Relaxed structures from a DFT study of dicobalt hexacarbonyl tert-butylacetylene adsorbed on bare CoSi2(111), ending in a Si-Co-Si trilayer

They can include metastable forms and reference structures, such as a clean host or a free molecule. Learned potentials proposed many of the starting structures, and made any amorphous part.

A slab (12 C, 29 Co, 10 H, 6 O and 54 Si atoms), relaxed in r2SCAN+rVV10 with the first 27 atoms held:
111
Lattice="11.2586 0 0 -5.6293 9.7502 0 0 0 32" pbc="T T F"
Si 0 0 5
Si 3.753 0 5
Si 7.506 0 5
Si -1.876 3.25 5
Si 1.876 3.25 5
Si 5.629 3.25 5
Si -3.753 6.5 5
Si 0 6.5 5
Si 3.753 6.5 5
Co 0 2.167 5.766
Co 3.753 2.167 5.766
Co 7.506 2.167 5.766
Co -1.876 5.417 5.766
Co 1.876 5.417 5.766
Co 5.629 5.417 5.766
Co -3.753 8.667 5.766
Co 0 8.667 5.766
Co 3.753 8.667 5.766
Si 1.876 1.083 6.532
Si 5.629 1.083 6.532
Si 9.382 1.083 6.532
Si 0 4.333 6.532
Si 3.753 4.333 6.532
Si 7.506 4.333 6.532
Si -1.876 7.583 6.532
Si 1.876 7.583 6.532
Si 5.629 7.583 6.532
Si 0.005 2.163 8.042
Si 3.756 2.159 8.043
Si 7.511 2.163 8.043
Si -1.871 5.416 8.04
Si 1.877 5.414 8.044
Si 5.636 5.415 8.044
Si -3.746 8.663 8.04
Si 0.002 8.663 8.04
Si 3.757 8.665 8.043
Co 1.88 1.077 8.845
Co 5.633 1.077 8.843
Co 9.388 1.081 8.846
Co 0.001 4.331 8.844
Co 3.756 4.33 8.839
Co 7.513 4.331 8.843
Co -1.871 7.581 8.842
Co 1.878 7.582 8.843
Co 5.636 7.583 8.843
Si -1.872 3.246 9.639
Si 1.878 3.245 9.627
Si 5.635 3.246 9.622
Si -3.746 6.499 9.635
Si 0.002 6.498 9.64
Si 3.756 6.499 9.621
Si -5.626 9.748 9.639
Si -1.873 9.745 9.641
Si 1.881 9.748 9.634
Si 1.884 1.073 11.141
Si 5.638 1.073 11.14
Si 9.392 1.077 11.142
Si 0.005 4.328 11.14
Si 3.759 4.325 11.134
Si 7.52 4.327 11.138
Si -1.866 7.579 11.137
Si 1.882 7.58 11.139
Si 5.641 7.582 11.137
Co -1.87 3.245 11.937
Co 1.884 3.245 11.92
Co 5.635 3.244 11.913
Co -3.74 6.498 11.93
Co 0.004 6.497 11.938
Co 3.759 6.494 11.911
Co -5.622 9.744 11.937
Co -1.869 9.741 11.939
Co 1.884 9.745 11.928
Si 0.007 2.165 12.59
Si 3.756 2.155 12.577
Si 7.507 2.164 12.588
Si -1.872 5.413 12.601
Si 1.873 5.415 12.575
Si 5.642 5.418 12.551
Si -3.749 8.663 12.602
Si 0.006 8.664 12.602
Si 3.757 8.66 12.587
H 3.815 4.38 14.358
H 6.762 4.609 15.321
H 5.441 6.865 15.32
C 3.75 4.353 15.434
O 1.525 1.145 15.773
O 5.891 1.275 15.803
O -0.145 4.014 15.757
O 2.13 7.748 15.762
C 2.362 1.837 16.131
C 0.869 4.403 16.113
C 2.273 6.674 16.127
C 5.028 1.933 16.162
C 6.844 4.72 16.405
C 5.581 6.882 16.405
C 4.388 4.735 16.547
H 7.754 5.285 16.622
H 6.52 7.397 16.619
Co 3.672 2.9 16.713
Co 2.439 5.023 16.695
H 6.949 3.727 16.847
H 4.769 7.461 16.848
C 5.627 5.459 16.984
C 3.762 2.634 18.474
C 2.24 5.256 18.451
C 5.742 5.527 18.505
H 6.652 6.061 18.787
H 5.788 4.527 18.94
H 4.892 6.054 18.941
O 3.82 2.469 19.602
O 2.118 5.403 19.577

A slab (12 C, 29 Co, 10 H, 6 O and 54 Si atoms), relaxed in r2SCAN+rVV10 with the first 27 atoms held:
111
Lattice="11.2586 0 0 -5.6293 9.7502 0 0 0 32" pbc="T T F"
Si 0 0 5
Si 3.753 0 5
Si 7.506 0 5
Si -1.876 3.25 5
Si 1.876 3.25 5
Si 5.629 3.25 5
Si -3.753 6.5 5
Si 0 6.5 5
Si 3.753 6.5 5
Co 0 2.167 5.766
Co 3.753 2.167 5.766
Co 7.506 2.167 5.766
Co -1.876 5.417 5.766
Co 1.876 5.417 5.766
Co 5.629 5.417 5.766
Co -3.753 8.667 5.766
Co 0 8.667 5.766
Co 3.753 8.667 5.766
Si 1.876 1.083 6.532
Si 5.629 1.083 6.532
Si 9.382 1.083 6.532
Si 0 4.333 6.532
Si 3.753 4.333 6.532
Si 7.506 4.333 6.532
Si -1.876 7.583 6.532
Si 1.876 7.583 6.532
Si 5.629 7.583 6.532
Si 0.003 2.162 8.041
Si 3.757 2.161 8.044
Si 7.514 2.162 8.042
Si -1.87 5.414 8.041
Si 1.878 5.416 8.043
Si 5.637 5.416 8.044
Si -3.748 8.664 8.041
Si 0.006 8.662 8.041
Si 3.758 8.666 8.041
Co 1.879 1.079 8.845
Co 5.637 1.077 8.842
Co 9.388 1.08 8.848
Co 0.003 4.329 8.844
Co 3.756 4.331 8.841
Co 7.515 4.33 8.842
Co -1.872 7.581 8.839
Co 1.882 7.583 8.844
Co 5.634 7.583 8.845
Si -1.871 3.245 9.642
Si 1.879 3.246 9.63
Si 5.636 3.246 9.618
Si -3.747 6.499 9.632
Si 0.004 6.498 9.63
Si 3.757 6.5 9.629
Si -5.626 9.748 9.642
Si -1.872 9.746 9.632
Si 1.884 9.748 9.642
Si 1.883 1.074 11.14
Si 5.643 1.072 11.137
Si 9.393 1.077 11.143
Si 0.006 4.326 11.14
Si 3.761 4.329 11.135
Si 7.523 4.327 11.137
Si -1.866 7.577 11.134
Si 1.886 7.582 11.14
Si 5.641 7.583 11.14
Co -1.867 3.245 11.941
Co 1.885 3.246 11.925
Co 5.639 3.245 11.906
Co -3.739 6.497 11.926
Co 0.004 6.497 11.923
Co 3.761 6.495 11.924
Co -5.62 9.745 11.941
Co -1.867 9.739 11.926
Co 1.885 9.744 11.941
Si 0.007 2.163 12.599
Si 3.76 2.153 12.558
Si 7.511 2.164 12.587
Si -1.87 5.414 12.598
Si 1.872 5.419 12.569
Si 5.645 5.418 12.556
Si -3.747 8.663 12.596
Si 0.005 8.662 12.598
Si 3.759 8.662 12.598
H 3.809 4.308 14.402
H 6.8 4.105 15.239
H 5.52 1.843 15.26
C 3.791 4.321 15.48
O 2.235 0.907 15.816
O 5.908 7.421 15.802
O -0.063 4.587 15.872
O 1.571 7.491 15.875
C 2.38 1.974 16.201
C 0.956 4.216 16.234
C 5.07 6.746 16.191
C 2.416 6.807 16.232
C 5.698 1.808 16.338
C 6.93 3.987 16.319
H 6.652 1.303 16.509
H 7.856 3.433 16.491
C 4.481 3.935 16.561
H 4.912 1.21 16.801
Co 2.544 3.618 16.785
H 7.039 4.975 16.766
Co 3.75 5.756 16.78
C 5.747 3.223 16.937
C 5.925 3.136 18.451
C 2.411 3.367 18.546
C 3.898 6.005 18.54
H 6.852 2.61 18.688
H 5.099 2.592 18.912
H 5.976 4.13 18.898
O 2.334 3.206 19.674
O 3.997 6.157 19.668

A slab (12 C, 29 Co, 10 H, 6 O and 54 Si atoms), relaxed in r2SCAN+rVV10 with the first 27 atoms held:
111
Lattice="11.2586 0 0 -5.6293 9.7502 0 0 0 32" pbc="T T F"
Si 0 0 5
Si 3.753 0 5
Si 7.506 0 5
Si -1.876 3.25 5
Si 1.876 3.25 5
Si 5.629 3.25 5
Si -3.753 6.5 5
Si 0 6.5 5
Si 3.753 6.5 5
Co 0 2.167 5.766
Co 3.753 2.167 5.766
Co 7.506 2.167 5.766
Co -1.876 5.417 5.766
Co 1.876 5.417 5.766
Co 5.629 5.417 5.766
Co -3.753 8.667 5.766
Co 0 8.667 5.766
Co 3.753 8.667 5.766
Si 1.876 1.083 6.532
Si 5.629 1.083 6.532
Si 9.382 1.083 6.532
Si 0 4.333 6.532
Si 3.753 4.333 6.532
Si 7.506 4.333 6.532
Si -1.876 7.583 6.532
Si 1.876 7.583 6.532
Si 5.629 7.583 6.532
Si 0.004 2.165 8.041
Si 3.758 2.167 8.042
Si 7.513 2.165 8.041
Si -1.871 5.409 8.043
Si 1.884 5.413 8.041
Si 5.633 5.412 8.041
Si -3.75 8.665 8.044
Si 0.008 8.665 8.044
Si 3.758 8.663 8.041
Co 1.88 1.084 8.842
Co 5.637 1.084 8.842
Co 9.387 1.08 8.839
Co 0.008 4.329 8.845
Co 3.758 4.331 8.848
Co 7.509 4.329 8.844
Co -1.871 7.578 8.841
Co 1.884 7.579 8.845
Co 5.633 7.579 8.845
Si 3.758 -0.001 9.616
Si -1.871 3.246 9.632
Si 1.883 3.249 9.642
Si 5.633 3.249 9.641
Si -3.75 6.496 9.63
Si 0.007 6.496 9.63
Si 3.758 6.496 9.642
Si -5.626 9.748 9.631
Si 1.883 9.748 9.632
Si 1.885 1.084 11.137
Si 5.644 1.084 11.137
Si 9.393 1.078 11.134
Si 0.014 4.325 11.141
Si 3.764 4.329 11.143
Si 7.513 4.325 11.14
Si -1.865 7.575 11.135
Si 1.892 7.576 11.14
Si 5.636 7.576 11.14
Co -1.867 3.24 11.924
Co 1.886 3.245 11.941
Co 5.639 3.246 11.941
Co -3.743 6.495 11.925
Co 0.009 6.495 11.925
Co 3.762 6.496 11.941
Co -5.624 9.749 11.925
Co -1.867 9.746 11.904
Co 1.891 9.749 11.926
Si 0.005 2.164 12.599
Si 3.76 2.163 12.586
Si 7.513 2.164 12.599
Si -1.87 5.401 12.571
Si 1.882 5.415 12.599
Si 5.637 5.415 12.599
Si -3.755 8.669 12.556
Si 0.015 8.67 12.556
Si 3.76 8.664 12.596
H -1.862 7.644 14.401
H 2.463 0.598 15.228
H 5.065 0.607 15.25
C -1.862 7.629 15.48
O 5.652 7.926 15.813
O 1.877 7.974 15.812
O 7.751 4.134 15.877
O -0.176 4.155 15.879
C -0.361 5.224 16.239
C 7.924 5.205 16.237
C 6.656 7.538 16.2
C 0.878 7.573 16.199
C 2.501 0.773 16.306
C 5.004 0.786 16.327
H 2.521 1.852 16.476
H 4.966 1.865 16.491
C -1.868 8.424 16.558
H 1.588 0.377 16.754
H 5.913 0.404 16.794
Co -3.086 6.886 16.785
Co -0.63 6.902 16.786
C 3.751 0.127 16.927
C 3.737 0.331 18.441
C -3.37 6.893 18.546
C -0.343 6.916 18.546
H 3.733 1.398 18.673
H -2.781 9.634 18.889
H -1.011 9.636 18.905
O -3.548 6.904 19.674
O -0.161 6.933 19.674

A slab (12 C, 29 Co, 10 H, 6 O and 54 Si atoms), relaxed in r2SCAN+rVV10 with the first 27 atoms held:
111
Lattice="11.2586 0 0 -5.6293 9.7502 0 0 0 32" pbc="T T F"
Si 0 0 5
Si 3.753 0 5
Si 7.506 0 5
Si -1.876 3.25 5
Si 1.876 3.25 5
Si 5.629 3.25 5
Si -3.753 6.5 5
Si 0 6.5 5
Si 3.753 6.5 5
Co 0 2.167 5.766
Co 3.753 2.167 5.766
Co 7.506 2.167 5.766
Co -1.876 5.417 5.766
Co 1.876 5.417 5.766
Co 5.629 5.417 5.766
Co -3.753 8.667 5.766
Co 0 8.667 5.766
Co 3.753 8.667 5.766
Si 1.876 1.083 6.532
Si 5.629 1.083 6.532
Si 9.382 1.083 6.532
Si 0 4.333 6.532
Si 3.753 4.333 6.532
Si 7.506 4.333 6.532
Si -1.876 7.583 6.532
Si 1.876 7.583 6.532
Si 5.629 7.583 6.532
Si -0.001 2.17 8.036
Si 3.742 2.171 8.046
Si 7.519 2.177 8.04
Si -1.879 5.409 8.038
Si 1.871 5.407 8.043
Si 5.636 5.417 8.039
Si -3.753 8.654 8.04
Si 0 8.657 8.046
Si 3.761 8.658 8.043
Co 1.865 1.078 8.827
Co 5.633 1.086 8.834
Co 9.395 1.087 8.836
Co -0.001 4.324 8.844
Co 7.508 4.335 8.848
Co 5.636 7.577 8.846
Co 3.752 4.337 8.852
Co -1.871 7.573 8.851
Co 1.876 7.568 8.858
Si 7.514 0 9.539
Si 1.877 3.247 9.596
Si 9.381 3.248 9.64
Si 5.634 3.26 9.617
Si -0.001 6.482 9.615
Si 3.762 6.497 9.628
Si 7.505 6.496 9.647
Si -1.879 9.747 9.555
Si 5.63 9.741 9.632
Si 1.862 1.084 11.111
Si 5.633 1.121 11.124
Si 9.402 1.092 11.126
Si -0.006 4.31 11.141
Si 7.503 4.33 11.131
Si -1.861 7.541 11.149
Si 5.644 7.581 11.133
Si 3.763 4.339 11.151
Si 1.871 7.544 11.153
Co -1.883 9.738 11.826
Co 1.874 9.745 11.803
Co 0.012 0.001 11.934
Co -1.872 3.244 11.946
Co 1.867 3.262 11.881
Co 5.625 3.257 11.922
Co 3.755 6.502 11.931
Co 0.01 6.427 12.011
Co -3.745 6.507 11.956
Si 3.742 2.139 12.484
Si -0.014 8.714 12.456
Si 3.762 8.687 12.513
Si 0 2.146 12.575
Si 7.508 2.155 12.551
Si -1.94 5.384 12.581
Si 5.644 5.424 12.583
Si -3.755 8.673 12.561
Si 1.946 5.404 12.71
C 0.386 6.8 13.785
O 0.194 8.07 14.08
C 2.625 4.539 15.047
O 3.406 3.691 15.091
Co 1.298 5.715 15.101
H 2.336 8.29 15.414
C 0 4.54 15.464
H -1.468 8.134 15.715
O -0.81 3.812 15.809
C 1.94 7.391 15.862
H -1.763 6.418 16.028
O 5.461 6.22 16.242
C -1.556 7.382 16.495
C 4.373 6.134 16.568
C 0.918 6.929 16.593
Co 2.654 6.112 17.131
H -2.412 7.638 17.123
H 0.11 9.454 17.125
C -0.3 7.334 17.384
C -0.051 8.746 17.94
C 2.279 4.577 17.962
H -0.699 5.337 18.157
O 2.006 3.591 18.465
C -0.555 6.352 18.531
H -0.924 9.07 18.511
C 2.891 7.084 18.56
H 0.813 8.774 18.603
H -1.458 6.646 19.07
H 0.275 6.343 19.239
O 3.086 7.693 19.507

The free adsorbate (12 C, 2 Co, 10 H and 6 O atoms), relaxed in r2SCAN+rVV10:
30
pbc="F F F"
C 1.26 2.192 -0.448
C 1.311 0.76 0.107
C 2.53 0.037 -0.485
C 1.435 0.807 1.628
C 0.072 0.038 -0.332
C -0.579 -0.353 -1.439
Co -1.863 0.332 -0.154
C -2.057 0.58 1.601
O -2.179 0.741 2.725
C -3.428 -0.291 -0.743
O -4.424 -0.684 -1.139
C -2.02 1.97 -0.747
O -2.148 3.031 -1.155
Co -0.635 -1.784 -0.129
C 0.723 -2.745 -0.67
O 1.589 -3.392 -1.041
C -0.557 -2.041 1.634
O -0.508 -2.202 2.763
C -1.938 -2.846 -0.731
O -2.763 -3.523 -1.137
H 2.196 2.706 -0.22
H 0.445 2.757 0.005
H 1.123 2.192 -1.531
H 2.448 -0.054 -1.569
H 3.437 0.6 -0.254
H 2.638 -0.961 -0.06
H 0.585 1.324 2.076
H 1.487 -0.198 2.048
H 2.344 1.34 1.912
H -0.523 -0.332 -2.515

A slab (12 C, 29 Co, 10 H, 6 O and 54 Si atoms), relaxed in rev-vdW-DF2 with the first 27 atoms held:
111
Lattice="11.3464 0 0 -5.6732 9.8263 0 0 0 32.2496" pbc="T T F"
Si 0 0 5.039
Si 3.782 0 5.039
Si 7.564 0 5.039
Si -1.891 3.275 5.039
Si 1.891 3.275 5.039
Si 5.673 3.275 5.039
Si -3.782 6.551 5.039
Si 0 6.551 5.039
Si 3.782 6.551 5.039
Co 0 2.184 5.811
Co 3.782 2.184 5.811
Co 7.565 2.184 5.811
Co -1.891 5.459 5.811
Co 1.891 5.459 5.811
Co 5.673 5.459 5.811
Co -3.782 8.735 5.811
Co 0 8.735 5.811
Co 3.782 8.735 5.811
Si 1.891 1.091 6.583
Si 5.673 1.091 6.583
Si 9.455 1.091 6.583
Si 0 4.367 6.583
Si 3.782 4.367 6.583
Si 7.564 4.367 6.583
Si -1.891 7.642 6.583
Si 1.891 7.642 6.583
Si 5.673 7.642 6.583
Si 0.005 2.181 8.103
Si 3.785 2.176 8.104
Si 7.57 2.179 8.104
Si -1.885 5.458 8.101
Si 1.891 5.457 8.104
Si 5.68 5.457 8.106
Si -3.775 8.732 8.101
Si 0.003 8.73 8.101
Si 3.786 8.733 8.104
Co 1.894 1.086 8.918
Co 5.677 1.085 8.915
Co 9.461 1.09 8.919
Co 0.002 4.365 8.918
Co 3.784 4.363 8.911
Co 7.572 4.365 8.915
Co -1.885 7.64 8.915
Co 1.892 7.641 8.915
Co 5.68 7.643 8.915
Si -1.886 3.271 9.731
Si 1.893 3.271 9.721
Si 5.679 3.271 9.712
Si -3.775 6.549 9.723
Si 0.003 6.548 9.73
Si 3.786 6.549 9.712
Si -5.669 9.825 9.731
Si -1.887 9.822 9.731
Si 1.897 9.824 9.725
Si 1.899 1.082 11.235
Si 5.683 1.081 11.232
Si 9.466 1.087 11.236
Si 0.006 4.362 11.235
Si 3.788 4.359 11.225
Si 7.58 4.361 11.231
Si -1.879 7.638 11.23
Si 1.897 7.639 11.232
Si 5.685 7.643 11.231
Co -1.883 3.271 12.047
Co 1.9 3.27 12.032
Co 5.68 3.269 12.019
Co -3.768 6.549 12.034
Co 0.005 6.548 12.045
Co 3.788 6.545 12.019
Co -5.665 9.821 12.048
Co -1.883 9.817 12.045
Co 1.899 9.821 12.036
Si 0.008 2.182 12.737
Si 3.786 2.172 12.716
Si 7.566 2.181 12.73
Si -1.887 5.456 12.742
Si 1.889 5.459 12.716
Si 5.686 5.46 12.687
Si -3.777 8.731 12.742
Si 0.007 8.732 12.743
Si 3.786 8.728 12.731
H 3.858 4.4 14.498
H 6.864 4.622 15.372
H 5.547 6.895 15.373
C 3.835 4.386 15.584
O 6.001 1.276 15.935
O 2.214 7.81 15.934
O 1.63 1.15 15.991
O -0.069 4.085 15.99
C 2.471 1.856 16.337
C 5.145 1.951 16.309
C 0.962 4.461 16.337
C 2.374 6.732 16.309
C 6.977 4.753 16.46
C 5.717 6.928 16.461
H 7.901 5.325 16.64
H 6.673 7.445 16.641
C 4.516 4.78 16.674
Co 3.801 2.935 16.885
H 7.096 3.762 16.92
Co 2.559 5.077 16.886
H 4.917 7.524 16.921
C 5.774 5.508 17.064
C 5.937 5.602 18.584
C 3.946 2.673 18.657
C 2.402 5.333 18.657
H 6.865 6.14 18.829
H 5.993 4.604 19.041
H 5.099 6.147 19.041
O 4.045 2.504 19.79
O 2.303 5.502 19.79

A slab (12 C, 29 Co, 10 H, 6 O and 54 Si atoms), relaxed in vdW-DF2 with the first 27 atoms held:
111
Lattice="11.6053 0 0 -5.8027 10.0505 0 0 0 32.9856" pbc="T T F"
Si 0 0 5.154
Si 3.869 0 5.154
Si 7.737 0 5.154
Si -1.934 3.35 5.154
Si 1.934 3.35 5.154
Si 5.802 3.35 5.154
Si -3.869 6.7 5.154
Si 0 6.7 5.154
Si 3.869 6.7 5.154
Co 0 2.234 5.944
Co 3.869 2.234 5.944
Co 7.737 2.234 5.944
Co -1.934 5.584 5.944
Co 1.934 5.584 5.944
Co 5.802 5.584 5.944
Co -3.869 8.934 5.944
Co 0 8.934 5.944
Co 3.869 8.934 5.944
Si 1.934 1.116 6.733
Si 5.802 1.116 6.733
Si 9.671 1.116 6.733
Si 0 4.466 6.733
Si 3.869 4.466 6.733
Si 7.737 4.466 6.733
Si -1.934 7.817 6.733
Si 1.934 7.817 6.733
Si 5.802 7.817 6.733
Si 0.004 2.23 8.282
Si 3.872 2.226 8.283
Si 7.741 2.229 8.282
Si -1.93 5.582 8.279
Si 1.934 5.581 8.283
Si 5.809 5.582 8.283
Si -3.862 8.929 8.279
Si 0.002 8.929 8.279
Si 3.872 8.931 8.282
Co 1.937 1.11 9.126
Co 5.806 1.109 9.125
Co 9.676 1.114 9.129
Co 0 4.465 9.126
Co 3.871 4.463 9.117
Co 7.744 4.465 9.125
Co -1.93 7.814 9.122
Co 1.935 7.816 9.125
Co 5.809 7.817 9.125
Si -1.931 3.346 9.976
Si 1.936 3.346 9.959
Si 5.807 3.346 9.954
Si -3.863 6.699 9.969
Si 0.002 6.698 9.972
Si 3.871 6.699 9.956
Si -5.8 10.048 9.975
Si -1.931 10.045 9.972
Si 1.939 10.048 9.972
Si 1.941 1.105 11.503
Si 5.812 1.105 11.502
Si 9.681 1.11 11.507
Si 0.004 4.461 11.503
Si 3.876 4.459 11.491
Si 7.75 4.46 11.501
Si -1.924 7.81 11.497
Si 1.94 7.813 11.502
Si 5.814 7.814 11.501
Co -1.928 3.344 12.336
Co 1.941 3.344 12.312
Co 5.809 3.343 12.305
Co -3.855 6.698 12.325
Co 0.002 6.698 12.33
Co 3.874 6.694 12.307
Co -5.796 10.044 12.335
Co -1.927 10.037 12.33
Co 1.942 10.044 12.328
Si 3.87 2.22 13.032
Si 1.927 5.584 13.034
Si 5.813 5.585 13.018
Si 0.005 2.231 13.064
Si 7.736 2.231 13.063
Si -1.932 5.579 13.071
Si -3.868 8.931 13.071
Si 0.005 8.932 13.072
Si 3.87 8.927 13.063
H 3.901 4.487 15.022
H 6.925 4.696 15.876
H 5.625 6.992 15.955
C 3.865 4.455 16.097
O 1.566 1.184 16.379
O 6.02 1.257 16.375
O -0.121 4.196 16.417
O 2.263 7.948 16.405
C 2.414 1.861 16.768
C 5.166 1.919 16.776
C 0.901 4.562 16.803
C 2.388 6.874 16.807
C 7.035 4.781 16.961
C 5.787 6.986 17.037
C 4.544 4.822 17.185
H 7.956 5.332 17.168
H 6.74 7.481 17.241
Co 3.789 2.931 17.382
H 7.14 3.778 17.378
Co 2.54 5.169 17.405
H 4.995 7.571 17.509
C 5.824 5.531 17.596
C 5.995 5.574 19.132
C 3.903 2.628 19.201
C 2.366 5.41 19.229
H 6.923 6.088 19.391
H 6.039 4.566 19.552
H 5.168 6.107 19.607
O 3.976 2.448 20.336
O 2.27 5.557 20.366

A slab (27 Co and 54 Si atoms), relaxed in rev-vdW-DF2 with the first 27 atoms held:
81
Lattice="11.3464 0 0 -5.6732 9.8263 0 0 0 32.2496" pbc="T T F"
Si 0 0 5.039
Si 3.782 0 5.039
Si 7.564 0 5.039
Si -1.891 3.275 5.039
Si 1.891 3.275 5.039
Si 5.673 3.275 5.039
Si -3.782 6.551 5.039
Si 0 6.551 5.039
Si 3.782 6.551 5.039
Co 0 2.184 5.811
Co 3.782 2.184 5.811
Co 7.565 2.184 5.811
Co -1.891 5.459 5.811
Co 1.891 5.459 5.811
Co 5.673 5.459 5.811
Co -3.782 8.735 5.811
Co 0 8.735 5.811
Co 3.782 8.735 5.811
Si 1.891 1.091 6.583
Si 5.673 1.091 6.583
Si 9.455 1.091 6.583
Si 0 4.367 6.583
Si 3.782 4.367 6.583
Si 7.564 4.367 6.583
Si -1.891 7.642 6.583
Si 1.891 7.642 6.583
Si 5.673 7.642 6.583
Si 0.003 2.181 8.103
Si 3.786 2.181 8.104
Si 7.568 2.181 8.104
Si -1.887 5.457 8.103
Si 1.894 5.457 8.103
Si 5.676 5.457 8.104
Si -3.779 8.733 8.103
Si 0.003 8.733 8.103
Si 3.786 8.733 8.103
Co 1.894 1.089 8.917
Co 5.677 1.089 8.917
Co 9.458 1.089 8.917
Co 0.003 4.365 8.917
Co 3.786 4.365 8.917
Co 7.568 4.365 8.917
Co -1.887 7.64 8.917
Co 1.894 7.64 8.917
Co 5.676 7.641 8.917
Si -1.888 3.273 9.726
Si 1.894 3.273 9.726
Si 5.677 3.273 9.726
Si -3.778 6.548 9.726
Si 0.003 6.548 9.726
Si 3.785 6.548 9.726
Si -5.67 9.824 9.727
Si -1.888 9.824 9.726
Si 1.895 9.824 9.726
Si 1.898 1.087 11.234
Si 5.68 1.087 11.234
Si 9.463 1.087 11.234
Si 0.007 4.362 11.234
Si 3.79 4.362 11.234
Si 7.572 4.362 11.234
Si -1.883 7.638 11.234
Si 1.899 7.638 11.234
Si 5.68 7.638 11.234
Co -1.885 3.271 12.039
Co 1.897 3.272 12.039
Co 5.68 3.271 12.039
Co -3.776 6.547 12.039
Co 0.006 6.547 12.04
Co 3.788 6.547 12.04
Co -5.667 9.822 12.04
Co -1.885 9.822 12.039
Co 1.897 9.822 12.04
Si 0.003 2.181 12.729
Si 3.785 2.181 12.729
Si 7.567 2.181 12.729
Si -1.888 5.457 12.729
Si 1.894 5.457 12.729
Si 5.677 5.457 12.729
Si -3.78 8.732 12.73
Si 0.003 8.732 12.729
Si 3.785 8.732 12.73

A slab (27 Co and 54 Si atoms), relaxed in vdW-DF2 with the first 27 atoms held:
81
Lattice="11.6053 0 0 -5.8027 10.0505 0 0 0 32.9856" pbc="T T F"
Si 0 0 5.154
Si 3.869 0 5.154
Si 7.737 0 5.154
Si -1.934 3.35 5.154
Si 1.934 3.35 5.154
Si 5.802 3.35 5.154
Si -3.869 6.7 5.154
Si 0 6.7 5.154
Si 3.869 6.7 5.154
Co 0 2.234 5.944
Co 3.869 2.234 5.944
Co 7.737 2.234 5.944
Co -1.934 5.584 5.944
Co 1.934 5.584 5.944
Co 5.802 5.584 5.944
Co -3.869 8.934 5.944
Co 0 8.934 5.944
Co 3.869 8.934 5.944
Si 1.934 1.116 6.733
Si 5.802 1.116 6.733
Si 9.671 1.116 6.733
Si 0 4.466 6.733
Si 3.869 4.466 6.733
Si 7.737 4.466 6.733
Si -1.934 7.817 6.733
Si 1.934 7.817 6.733
Si 5.802 7.817 6.733
Si 0.006 2.229 8.281
Si 3.874 2.229 8.282
Si 7.743 2.229 8.282
Si -1.928 5.58 8.281
Si 1.939 5.58 8.281
Si 5.808 5.58 8.282
Si -3.863 8.931 8.281
Si 0.006 8.931 8.281
Si 3.874 8.931 8.281
Co 1.939 1.113 9.125
Co 5.809 1.113 9.125
Co 9.676 1.113 9.125
Co 0.005 4.463 9.125
Co 3.874 4.463 9.125
Co 7.742 4.463 9.125
Co -1.928 7.813 9.125
Co 1.939 7.813 9.125
Co 5.808 7.814 9.125
Si -1.929 3.347 9.965
Si 1.939 3.347 9.965
Si 5.808 3.347 9.965
Si -3.863 6.697 9.965
Si 0.005 6.697 9.965
Si 3.873 6.697 9.965
Si -5.798 10.047 9.966
Si -1.929 10.047 9.965
Si 1.939 10.047 9.965
Si 1.946 1.109 11.501
Si 5.815 1.109 11.501
Si 9.684 1.109 11.501
Si 0.013 4.459 11.501
Si 3.881 4.459 11.501
Si 7.75 4.459 11.501
Si -1.921 7.809 11.501
Si 1.948 7.809 11.501
Si 5.815 7.809 11.501
Co -1.923 3.342 12.321
Co 1.946 3.343 12.321
Co 5.814 3.342 12.321
Co -3.857 6.694 12.321
Co 0.011 6.694 12.322
Co 3.879 6.694 12.322
Co -5.792 10.044 12.322
Co -1.923 10.044 12.321
Co 1.946 10.044 12.322
Si 0.006 2.229 13.051
Si 3.874 2.229 13.051
Si 7.743 2.229 13.051
Si -1.928 5.579 13.051
Si 1.941 5.579 13.051
Si 5.809 5.579 13.051
Si -3.863 8.929 13.052
Si 0.006 8.929 13.051
Si 3.874 8.929 13.052
